Relaxed structures from a DFT study of the ligand transfer O* + SiF4 → O-SiF3* + F*, which hands F to a top Al atom (originally bonded to 3 O) on bare α-Al2O3(0001)

They can include metastable forms and reference structures, such as a clean host or a free molecule. Learned potentials proposed many of the starting structures, and made any amorphous part.

A slab (Al56F4O84Si), relaxed in r2SCAN+rVV10 with the first 35 atoms held:
145
Lattice="12.5758 0 0 -6.2879 10.891 0 0 0 22.5" pbc="T T F"
Al 0.001 0 6
Al 8.085 1.556 6
Al 3.594 3.112 6
Al -0.897 4.668 6
Al 7.187 6.224 6
Al 2.696 7.78 6
Al -1.796 9.335 6
O 11.002 0.59 6.137
O 1.299 1.069 6.137
O 3.871 1.453 6.137
O 6.511 2.146 6.137
O 9.383 2.625 6.137
O -0.621 3.009 6.137
O 2.019 3.702 6.137
O 4.892 4.181 6.137
O 7.464 4.565 6.137
O -2.472 5.258 6.137
O 0.401 5.737 6.137
O 2.972 6.121 6.137
O 5.612 6.814 6.137
O -4.091 7.293 6.137
O -1.519 7.677 6.137
O 1.121 8.369 6.137
O 3.994 8.848 6.137
O 6.565 9.233 6.137
O -3.37 9.925 6.137
O -0.498 10.404 6.137
O 2.074 10.789 6.137
Al 5.391 1.038 7.002
Al 0.899 2.594 7.002
Al 8.984 4.149 7.002
Al 4.492 5.705 7.002
Al 0.001 7.261 7.002
Al -4.491 8.817 7.002
Al 3.594 10.373 7.002
Al 2.699 0.519 7.288
Al 10.778 2.073 7.277
Al 6.291 3.631 7.287
Al 1.8 5.188 7.282
Al -2.699 6.747 7.282
Al 5.392 8.296 7.279
Al 0.896 9.854 7.285
O 4.281 0.068 8.293
O 6.793 0.559 8.288
O 9.595 0.929 8.277
O -0.217 1.624 8.294
O 2.3 2.124 8.291
O 5.106 2.491 8.288
O 7.874 3.169 8.286
O 10.387 3.668 8.269
O 0.604 4.036 8.285
O 3.373 4.726 8.282
O 5.887 5.231 8.273
O 8.697 5.602 8.278
O -1.117 6.294 8.276
O 1.397 6.782 8.282
O 4.203 7.158 8.271
O 6.972 7.844 8.276
O -3.09 8.347 8.277
O -0.286 8.718 8.283
O 2.482 9.397 8.275
O 4.998 9.889 8.268
O -4.773 10.269 8.273
Al -0.912 4.677 9.111
Al 8.089 1.547 9.181
Al 3.601 3.116 9.18
Al 7.185 6.229 9.175
Al 2.695 7.778 9.165
Al -1.797 9.337 9.189
Al -6.275 10.874 9.157
Al 5.398 1.043 9.6
Al 0.899 2.585 9.607
Al 8.954 4.154 9.613
Al 4.51 5.709 9.578
Al -0.002 7.282 9.61
Al -4.479 8.818 9.588
Al 3.582 10.348 9.567
O 11.189 0.437 10.425
O 7.44 4.793 10.441
O 0.223 5.602 10.444
O 2.994 6.338 10.445
O 8.396 0.115 10.492
O 1.119 0.96 10.462
O 3.871 1.676 10.488
O 6.702 2.045 10.485
O 9.246 2.532 10.466
O -0.661 3.229 10.523
O 2.15 3.609 10.51
O 4.688 4.096 10.488
O -2.307 5.133 10.458
O 5.784 6.712 10.471
O 8.302 7.206 10.467
O -1.523 7.903 10.46
O 1.312 8.277 10.462
O 3.814 8.752 10.47
O 6.586 9.439 10.475
O -3.193 9.822 10.489
O -0.667 10.316 10.507
Al 10.803 1.961 11.315
Al 1.829 5.247 11.385
Al 2.704 0.523 11.484
Al 6.326 3.651 11.495
Al -2.726 6.754 11.479
Al 5.392 8.295 11.472
Al 0.908 9.859 11.502
Al -0.965 4.725 11.624
Al 2.69 7.806 11.747
Al -6.261 10.888 11.74
Al 8.112 1.624 11.779
Al 3.581 3.119 11.771
Al 7.201 6.214 11.759
Al -1.765 9.317 11.787
O -0.41 1.564 12.531
O -1.272 6.248 12.502
O 1.56 6.668 12.545
O 6.999 0.477 12.638
O 9.667 1.207 12.597
O 2.443 2.026 12.639
O 5.118 2.708 12.625
O 7.774 3.162 12.577
O 3.138 4.65 12.621
O 6.051 5.128 12.624
O 8.718 5.79 12.581
O 4.203 7.362 12.611
O 6.787 7.756 12.612
O -2.918 8.238 12.639
O 2.317 9.327 12.635
O 5.166 9.807 12.605
O -4.765 10.489 12.645
O -2.173 10.871 12.629
O -0.248 8.867 12.666
Al 5.415 1.052 12.794
O 0.413 4.249 12.797
Al 4.47 5.702 12.777
Al -4.493 8.821 12.795
Al 3.6 10.418 12.776
Al 0.887 2.528 13.069
Al 0.026 7.213 13.053
O -1.929 3.921 13.196
Al 8.815 4.275 13.429
Si -0.679 4.402 14.205
F 0.003 5.944 14.566
F 0.315 3.041 14.744
F 8.506 4.31 15.054
F -1.404 4.416 15.611
